Relaxed structures: Rb2HOCl

Films of Rb2HOCl were cut with (010) or (100) faces. Each has the bulk's composition, and bare surfaces. Indices refer to the conventional cell of the ordered crystal (P21/m). The in-plane lattice was held at the bulk's, and all atoms relaxed.

Rb2HOCl (P21/m), relaxed in HSE06 (VASP):
{"group": "P2_1/m", "cell": {"a": 6.762, "b": 4.458, "c": 8.678, "beta": 107.32}, "sites": [["Cl", "2e", 0.3163, 0.25, 0.6954], ["H", "2e", 0.3446, 0.25, 0.212], ["O", "2e", 0.1953, 0.25, 0.1731], ["Rb", "2e", 0.212, 0.75, 0.3923], ["Rb", "2e", 0.2198, 0.75, 0.9571]]}

Rb2HOCl (P21/m), relaxed in PBEsol (Quantum ESPRESSO):
{"group": "P2_1/m", "cell": {"a": 6.589, "b": 4.38, "c": 8.553, "beta": 107.75}, "sites": [["Cl", "2e", 0.3207, 0.25, 0.6972], ["H", "2e", 0.3554, 0.25, 0.2157], ["O", "2e", 0.1986, 0.25, 0.1741], ["Rb", "2e", 0.2118, 0.75, 0.3928], ["Rb", "2e", 0.223, 0.75, 0.9587]]}

The (010) surface of Rb2HOCl (P21/m), 8.8 Å film, relaxed in HSE06 (VASP):
20
Lattice="8.6776 0.0128 0 -2.0279 6.4538 0 0 0 19.5752" pbc="T T F"
Cl 4.112 3.231 5.437
Rb 5.284 0.118 5.473
H 8.006 1.376 5.625
O 7.804 0.988 6.483
Rb 6.663 4.715 6.708
Rb 1.66 2.213 7.419
Cl 1.021 5.562 7.477
H 5.025 4.219 9.108
Rb 7.091 1.058 9.172
O 5.832 4.651 9.41
O 0.818 1.815 10.165
Rb -0.441 5.409 10.403
H 1.624 2.247 10.467
Cl 5.628 0.904 12.098
Rb 4.99 4.253 12.156
Rb -0.013 1.752 12.868
O -1.154 5.479 13.092
H -1.357 5.09 13.95
Cl 2.537 3.235 14.139
Rb 1.366 6.349 14.103

The (010) surface of Rb2HOCl (P21/m), 8.8 Å film, relaxed in PBEsol (Quantum ESPRESSO):
20
Lattice="8.5523 -0.0011 0 -2.0086 6.2754 0 0 0 19.5752" pbc="T T F"
Cl 4.075 3.202 5.543
Rb 5.262 0.165 5.56
H 8.005 1.364 5.656
O 7.752 1.032 6.544
Rb 6.659 4.582 6.733
Rb 1.683 2.209 7.53
Cl 1.071 5.477 7.572
H 4.947 4.077 9.007
Rb 6.985 1.05 9.166
O 5.772 4.469 9.368
O 0.772 1.805 10.208
Rb -0.441 5.224 10.409
H 1.597 2.197 10.568
Cl 5.472 0.797 12.003
Rb 4.861 4.065 12.045
Rb -0.115 1.692 12.842
O -1.208 5.242 13.031
H -1.461 4.91 13.92
Cl 2.468 3.072 14.032
Rb 1.281 6.109 14.015

The (010) surface of Rb2HOCl (P21/m), 8.8 Å film, relaxed in r2SCAN (VASP):
20
Lattice="8.6037 0.0045 0 -2.0166 6.3076 0 0 0 19.5752" pbc="T T F"
Rb 5.384 0.239 5.509
Cl 4.165 3.296 5.508
H -0.41 1.405 5.637
O 7.895 1.136 6.514
Rb 6.832 4.627 6.698
Rb 1.775 2.296 7.596
Cl 1.204 5.604 7.631
H 5.036 4.105 8.918
Rb 7.014 1.089 9.123
O 5.852 4.432 9.32
O 0.735 1.88 10.255
Rb -0.427 5.223 10.452
H 1.551 2.207 10.657
Cl 5.383 0.708 11.944
Rb 4.812 4.016 11.979
Rb -0.245 1.685 12.877
O -1.308 5.176 13.061
H 6.997 4.907 13.939
Cl 2.422 3.016 14.067
Rb 1.203 6.073 14.066

The (100) surface of Rb2HOCl (P21/m), 12.5 Å film, relaxed in HSE06 (VASP):
20
Lattice="4.4588 0 0 0 8.6776 0 0 0 23.0381" pbc="T T F"
O 1.115 1.108 6.36
Rb 3.344 2.983 6.458
Rb 3.344 7.94 6.459
Cl 1.115 5.457 7.099
H 1.115 1.146 7.325
H 3.344 5.517 9.296
Cl 3.344 1.248 9.467
Rb 1.115 3.676 10.145
Rb 1.115 7.456 10.095
O 3.344 5.532 10.26
O 1.115 7.748 12.778
Rb 3.344 0.927 12.893
Rb 3.344 5.824 12.943
Cl 1.115 3.356 13.571
H 1.115 7.764 13.742
H 3.344 3.457 15.713
Cl 3.344 7.824 15.939
Rb 1.115 1.621 16.58
Rb 1.115 5.341 16.579
O 3.344 3.495 16.678

The (100) surface of Rb2HOCl (P21/m), 12.5 Å film, relaxed in PBEsol (Quantum ESPRESSO):
20
Lattice="4.3801 0 0 0 8.5523 0 0 0 23.0381" pbc="T T F"
O 1.095 1.094 6.531
Rb 3.285 2.941 6.607
Rb 3.285 7.827 6.633
Cl 1.095 5.376 7.254
H 1.095 1.135 7.516
H 3.285 5.425 9.289
Cl 3.285 1.22 9.503
Rb 1.095 7.341 10.119
Rb 1.095 3.618 10.181
O 3.285 5.449 10.274
O 1.095 7.64 12.764
Rb 3.285 0.919 12.857
Rb 3.285 5.748 12.919
Cl 1.095 3.317 13.535
H 1.095 7.664 13.749
H 3.285 3.401 15.522
Cl 3.285 7.713 15.784
Rb 1.095 1.596 16.431
Rb 1.095 5.262 16.406
O 3.285 3.442 16.508

The (100) surface of Rb2HOCl (P21/m), 12.5 Å film, relaxed in r2SCAN (VASP):
20
Lattice="4.4479 0 0 0 8.6037 0 0 0 23.0381" pbc="T T F"
O 1.112 1.098 6.507
Rb 3.336 2.957 6.568
Rb 3.336 7.871 6.616
Cl 1.112 5.405 7.199
H 1.112 1.146 7.476
H 3.336 5.463 9.289
Cl 3.336 1.233 9.512
Rb 1.112 7.39 10.103
Rb 1.112 3.646 10.158
O 3.336 5.495 10.257
O 1.112 7.673 12.781
Rb 3.336 0.918 12.88
Rb 3.336 5.778 12.935
Cl 1.112 3.331 13.526
H 1.112 7.705 13.749
H 3.336 3.417 15.562
Cl 3.336 7.763 15.839
Rb 1.112 5.297 16.422
Rb 1.112 1.607 16.47
O 3.336 3.466 16.531
